Relaxed structures: Fm-3m Ag(111) on Fd-3m Ti2C(100)

15 cells of Ag(111) on 3 of Ti2C(100), with [10-1] along [001]; the film is strained by +3.3% and −0.6% in the plane and −0.9% along its normal. The learned potential PET-MAD placed the film on the substrate, for up to three pairs of terminations. DFT then relaxed up to 6 Å on each side of the interface, with the rest of the substrate held and the rest of the film rigid, and the same atoms of each slab alone.

The interface (Ag75C36Ti72), relaxed in r2SCAN+rVV10:
183
Lattice="6.0895 6.0895 0 -12.179 6.0895 0 0 0 35.84" pbc="T T F"
C -10.664 6.089 6.733
C -7.607 6.088 6.735
C -4.575 6.089 6.733
C -1.518 6.088 6.735
C 1.515 6.089 6.733
C 4.572 6.088 6.735
Ti -9.135 4.661 6.884
Ti -3.045 4.661 6.884
Ti 3.044 4.661 6.884
Ti -9.136 7.515 6.886
Ti -3.047 7.515 6.886
Ti 3.043 7.515 6.886
Ti -0.001 1.419 6.964
Ti -6.088 4.67 6.957
Ti 0.002 4.67 6.957
Ti -6.09 7.508 6.964
Ti -0.001 7.508 6.964
Ti -6.088 10.759 6.957
C -9.135 4.576 8.943
C -3.045 4.576 8.943
C 3.044 4.576 8.943
Ti -10.597 6.088 8.946
Ti -7.673 6.09 8.945
Ti -4.508 6.088 8.946
Ti -1.583 6.09 8.945
Ti 1.582 6.088 8.946
Ti 4.506 6.09 8.945
C -9.135 7.603 8.944
C -3.046 7.603 8.944
C 3.044 7.603 8.944
Ti -4.493 3.045 8.954
Ti -1.602 3.047 8.954
Ti 1.597 3.045 8.954
Ti -7.691 9.136 8.954
Ti -4.493 9.134 8.954
Ti -1.602 9.136 8.954
Ti -3.045 1.598 11.032
Ti -3.045 4.496 11.034
Ti 3.045 4.496 11.034
Ti -9.135 7.687 11.032
Ti -3.045 7.687 11.032
Ti -3.045 10.585 11.034
Ti -0.001 1.595 11.104
C -4.57 3.044 11.057
C -1.52 3.044 11.056
C 1.52 3.044 11.057
Ti -6.088 4.496 11.102
Ti 0.001 4.496 11.102
Ti -6.09 7.684 11.104
Ti 0 7.684 11.104
C -7.609 9.133 11.056
C -4.57 9.133 11.057
C -1.52 9.133 11.056
Ti -6.088 10.585 11.102
C -0.001 1.518 13.205
Ti -4.649 3.044 13.155
Ti -1.439 3.046 13.156
Ti 1.438 3.045 13.156
C -6.088 4.57 13.199
C 0 4.573 13.205
Ti -10.733 6.087 13.245
Ti -7.533 6.089 13.236
Ti -4.643 6.088 13.239
Ti -1.446 6.092 13.248
Ti 4.643 6.087 13.25
C -6.088 7.609 13.199
C 0 7.61 13.204
Ti -7.529 9.134 13.155
Ti -4.648 9.134 13.152
Ti -1.44 9.135 13.153
C -6.09 10.659 13.203
Ti 1.446 6.093 13.251
Ti 0.001 1.435 15.303
Ti -6.092 4.646 15.296
Ti -0.002 4.655 15.304
C -10.645 6.083 15.345
C -7.623 6.091 15.324
C -4.554 6.085 15.33
C -1.534 6.095 15.349
C 4.559 6.077 15.349
Ti -6.085 7.531 15.296
Ti -0.004 7.539 15.303
Ti -6.085 10.729 15.301
Ti -9.132 4.632 15.382
Ti -3.042 4.633 15.376
Ti 3.031 4.641 15.386
C 1.531 6.102 15.35
Ti -9.136 7.543 15.365
Ti -3.048 7.545 15.387
Ti 3.06 7.538 15.393
Ti -4.462 3.038 17.438
Ti 1.6 3.06 17.439
Ti -10.545 6.083 17.446
Ti -7.671 6.115 17.406
Ti -4.51 6.064 17.416
Ti 1.593 6.115 17.449
Ti 4.505 6.056 17.447
Ti -7.714 9.132 17.422
Ti -1.595 3.023 17.453
C -3.036 4.521 17.514
C 3.023 4.551 17.543
Ti -1.637 6.099 17.452
C -3.053 7.628 17.548
C -9.143 7.654 17.497
Ti -4.471 9.104 17.474
Ti -1.613 9.167 17.456
C -3.035 10.642 17.538
C -3.017 1.53 17.553
Ag -5.816 4.631 19.567
Ag -6.379 7.463 19.575
Ag 0.016 2.975 19.803
Ag -2.912 4.157 19.84
Ag -9.252 7.957 19.816
Ag -2.223 1.219 19.882
Ag 2.223 4.796 19.86
Ag -8.595 5.179 19.868
Ag -0.482 5.714 19.86
Ag -11.674 6.33 19.901
Ag -3.63 6.911 19.925
Ag 1.167 7.921 19.905
Ag -7.278 10.277 19.898
Ag -1.486 8.534 20.055
Ag -4.632 9.625 20.102
Ag -6.943 5.834 22.088
Ag -0.468 1.41 22.241
Ag -3.283 2.283 22.207
Ag 1.663 3.322 22.18
Ag -1.21 4.193 22.181
Ag -4.131 5.083 22.154
Ag 3.658 5.463 22.187
Ag 0.905 6.207 22.226
Ag -9.775 6.563 22.174
Ag -1.975 6.94 22.244
Ag -4.927 7.844 22.243
Ag -7.731 8.626 22.154
Ag -6.062 3.035 22.265
Ag -2.828 9.813 22.257
Ag -5.755 10.742 22.314
Ag 1.222 1.741 24.532
Ag -1.62 2.553 24.532
Ag -4.462 3.365 24.532
Ag 3.252 3.771 24.532
Ag -7.304 4.177 24.532
Ag 0.41 4.583 24.532
Ag -2.432 5.395 24.532
Ag 5.282 5.801 24.532
Ag -5.274 6.207 24.532
Ag 2.44 6.613 24.532
Ag -8.115 7.019 24.532
Ag -0.402 7.425 24.532
Ag -3.244 8.236 24.532
Ag -6.086 9.048 24.532
Ag -4.056 11.078 24.532
Ag 0.033 2.93 26.845
Ag -2.808 3.742 26.845
Ag -5.65 4.554 26.845
Ag 2.063 4.96 26.845
Ag -8.492 5.365 26.845
Ag -0.779 5.771 26.845
Ag -11.334 6.178 26.845
Ag -3.62 6.583 26.845
Ag 4.093 6.989 26.845
Ag -6.462 7.395 26.845
Ag 1.251 7.801 26.845
Ag -9.304 8.207 26.845
Ag -1.59 8.613 26.845
Ag -4.432 9.425 26.845
Ag -7.274 10.237 26.845
Ag -0.346 1.278 29.173
Ag -3.188 2.09 29.173
Ag 1.684 3.308 29.173
Ag -1.158 4.12 29.173
Ag -4 4.932 29.173
Ag 3.713 5.338 29.173
Ag -6.842 5.744 29.173
Ag 0.872 6.15 29.173
Ag -9.683 6.556 29.173
Ag -1.97 6.962 29.173
Ag -4.812 7.774 29.173
Ag -7.654 8.586 29.173
Ag 0.06 8.991 29.173
Ag -2.782 9.803 29.173
Ag -5.624 10.615 29.173

The strained slab of Fm-3m Ag(111) alone (Ag75), relaxed in r2SCAN+rVV10:
75
Lattice="6.0895 6.0895 0 -12.179 6.0895 0 0 0 22.4" pbc="T T F"
Ag -0.037 3.002 6.557
Ag -2.874 3.82 6.557
Ag -5.717 4.627 6.559
Ag 1.993 5.031 6.556
Ag -8.559 5.441 6.556
Ag -0.844 5.851 6.557
Ag -11.402 6.252 6.558
Ag -3.69 6.658 6.558
Ag 4.019 7.066 6.558
Ag -6.531 7.472 6.556
Ag 1.189 7.874 6.558
Ag -9.375 8.285 6.556
Ag -1.658 8.689 6.558
Ag -4.5 9.501 6.556
Ag -7.343 10.314 6.557
Ag -0.413 1.351 8.886
Ag -3.252 2.167 8.886
Ag 1.618 3.381 8.884
Ag -1.221 4.196 8.885
Ag -4.066 5.006 8.885
Ag 3.649 5.411 8.885
Ag -6.907 5.819 8.883
Ag 0.808 6.223 8.886
Ag -9.749 6.628 8.885
Ag -2.036 7.035 8.886
Ag -4.875 7.849 8.886
Ag -7.72 8.659 8.885
Ag -0.005 9.063 8.886
Ag -2.845 9.878 8.885
Ag -5.689 10.688 8.885
Ag 1.244 1.724 11.203
Ag -1.597 2.537 11.203
Ag -4.439 3.348 11.203
Ag 3.274 3.754 11.203
Ag -7.281 4.16 11.203
Ag 0.432 4.566 11.203
Ag -2.409 5.378 11.203
Ag 5.304 5.784 11.203
Ag -5.251 6.19 11.203
Ag 2.462 6.596 11.203
Ag -8.093 7.002 11.203
Ag -0.379 7.408 11.203
Ag -3.221 8.22 11.203
Ag -6.063 9.032 11.203
Ag -4.033 11.062 11.203
Ag 0.056 2.913 13.516
Ag -2.786 3.725 13.516
Ag -5.628 4.537 13.516
Ag 2.086 4.943 13.516
Ag -8.469 5.349 13.516
Ag -0.756 5.755 13.516
Ag -11.311 6.161 13.516
Ag -3.598 6.567 13.516
Ag 4.116 6.973 13.516
Ag -6.44 7.379 13.516
Ag 1.274 7.785 13.516
Ag -9.281 8.191 13.516
Ag -1.568 8.597 13.516
Ag -4.41 9.409 13.516
Ag -7.251 10.221 13.516
Ag -0.324 1.262 15.844
Ag -3.165 2.074 15.844
Ag 1.706 3.291 15.844
Ag -1.136 4.103 15.844
Ag -3.977 4.915 15.844
Ag 3.736 5.321 15.844
Ag -6.819 5.727 15.844
Ag 0.894 6.133 15.844
Ag -9.661 6.539 15.844
Ag -1.948 6.945 15.844
Ag -4.789 7.757 15.844
Ag -7.631 8.569 15.844
Ag 0.082 8.975 15.844
Ag -2.759 9.787 15.844
Ag -5.601 10.599 15.844
